Relaxed structures: Sc3GeS2

In Sc3GeS2, every Sc atom was replaced by Y, La or Lu. Each began in the structure of Sc3GeS2, and the atoms and the lattice relaxed within its symmetry.

Sc3GeS2 (P-3m1), relaxed in SG4 (VASP):
{"group": "P-3m1", "cell": {"a": 3.701, "c": 9.16}, "sites": [["Ge", "1b", 0, 0, 0.5], ["S", "2d", "1/3", "2/3", 0.839], ["Sc", "1a", 0, 0, 0], ["Sc", "2d", "1/3", "2/3", 0.3272]]}

Sc3GeS2 (P-3m1), relaxed in r2SCAN+D3(BJ)-ATM+SOC (our DFT code):
{"group": "P-3m1", "cell": {"a": 3.744, "c": 9.216}, "sites": [["Ge", "1b", 0, 0, 0.5], ["S", "2d", "1/3", "2/3", 0.8396], ["Sc", "1a", 0, 0, 0], ["Sc", "2d", "1/3", "2/3", 0.3326]]}

Y3GeS2 (P-3m1), relaxed in r2SCAN (our DFT code):
{"group": "P-3m1", "cell": {"a": 4.029, "c": 9.746}, "sites": [["Ge", "1b", 0, 0, 0.5], ["S", "2d", "1/3", "2/3", 0.8413], ["Y", "1a", 0, 0, 0], ["Y", "2d", "1/3", "2/3", 0.3358]]}

Y3GeS2 (P-3m1), relaxed in PBEsol (our DFT code):
{"group": "P-3m1", "cell": {"a": 3.972, "c": 9.596}, "sites": [["Ge", "1b", 0, 0, 0.5], ["S", "2d", "1/3", "2/3", 0.8399], ["Y", "1a", 0, 0, 0], ["Y", "2d", "1/3", "2/3", 0.3317]]}

Y3GeS2 (P-3m1), relaxed in r2SCAN+D3(BJ)-ATM+SOC (our DFT code):
{"group": "P-3m1", "cell": {"a": 4.013, "c": 9.703}, "sites": [["Ge", "1b", 0, 0, 0.5], ["S", "2d", "1/3", "2/3", 0.8411], ["Y", "1a", 0, 0, 0], ["Y", "2d", "1/3", "2/3", 0.3353]]}

Y3GeS2 (P-3m1), relaxed in HSE06 (our DFT code):
{"group": "P-3m1", "cell": {"a": 4.021, "c": 9.713}, "sites": [["Ge", "1b", 0, 0, 0.5], ["S", "2d", "1/3", "2/3", 0.8416], ["Y", "1a", 0, 0, 0], ["Y", "2d", "1/3", "2/3", 0.3356]]}

La3GeS2 (P-3m1), relaxed in r2SCAN+D3(BJ)-ATM+SOC (our DFT code):
{"group": "P-3m1", "cell": {"a": 4.288, "c": 10.276}, "sites": [["Ge", "1b", 0, 0, 0.5], ["La", "1a", 0, 0, 0], ["La", "2d", "1/3", "2/3", 0.3334], ["S", "2d", "1/3", "2/3", 0.843]]}

Lu3GeS2 (P-3m1), relaxed in PBEsol (our DFT code):
{"group": "P-3m1", "cell": {"a": 3.87, "c": 9.339}, "sites": [["Ge", "1b", 0, 0, 0.5], ["Lu", "1a", 0, 0, 0], ["Lu", "2d", "1/3", "2/3", 0.3323], ["S", "2d", "1/3", "2/3", 0.8398]]}

Lu3GeS2 (P-3m1), relaxed in SG4 (VASP):
{"group": "P-3m1", "cell": {"a": 3.873, "c": 9.345}, "sites": [["Ge", "1b", 0, 0, 0.5], ["Lu", "1a", 0, 0, 0], ["Lu", "2d", "1/3", "2/3", 0.3316], ["S", "2d", "1/3", "2/3", 0.8398]]}

Lu3GeS2 (P-3m1), relaxed in r2SCAN+D3(BJ)-ATM+SOC (our DFT code):
{"group": "P-3m1", "cell": {"a": 3.902, "c": 9.412}, "sites": [["Ge", "1b", 0, 0, 0.5], ["Lu", "1a", 0, 0, 0], ["Lu", "2d", "1/3", "2/3", 0.3359], ["S", "2d", "1/3", "2/3", 0.8408]]}

Lu3GeS2 (P-3m1), relaxed in HSE06 (our DFT code):
{"group": "P-3m1", "cell": {"a": 3.946, "c": 9.492}, "sites": [["Ge", "1b", 0, 0, 0.5], ["Lu", "1a", 0, 0, 0], ["Lu", "2d", "1/3", "2/3", 0.3371], ["S", "2d", "1/3", "2/3", 0.8419]]}

Lu3GeS2 (P-3m1), held on the lattice of Sc3GeS2, relaxed in r2SCAN (our DFT code):
{"group": "P-3m1", "cell": {"a": 3.761, "c": 9.26}, "sites": [["Ge", "1b", 0, 0, 0.5], ["Lu", "1a", 0, 0, 0], ["Lu", "2d", "1/3", "2/3", 0.3317], ["S", "2d", "1/3", "2/3", 0.839]]}

Lu3GeS2 (P-3m1), held on the lattice of Sc3GeS2, relaxed in PBEsol (our DFT code):
{"group": "P-3m1", "cell": {"a": 3.705, "c": 9.153}, "sites": [["Ge", "1b", 0, 0, 0.5], ["Lu", "1a", 0, 0, 0], ["Lu", "2d", "1/3", "2/3", 0.3272], ["S", "2d", "1/3", "2/3", 0.8383]]}

Lu3GeS2 (P-3m1), held on the lattice of Sc3GeS2, relaxed in r2SCAN+D3(BJ)-ATM+SOC (our DFT code):
{"group": "P-3m1", "cell": {"a": 3.744, "c": 9.218}, "sites": [["Ge", "1b", 0, 0, 0.5], ["Lu", "1a", 0, 0, 0], ["Lu", "2d", "1/3", "2/3", 0.3313], ["S", "2d", "1/3", "2/3", 0.8388]]}

Lu3GeS2 (P-3m1), held on the lattice of Sc3GeS2, relaxed in HSE06 (our DFT code):
{"group": "P-3m1", "cell": {"a": 3.755, "c": 9.23}, "sites": [["Ge", "1b", 0, 0, 0.5], ["Lu", "1a", 0, 0, 0], ["Lu", "2d", "1/3", "2/3", 0.3314], ["S", "2d", "1/3", "2/3", 0.8392]]}
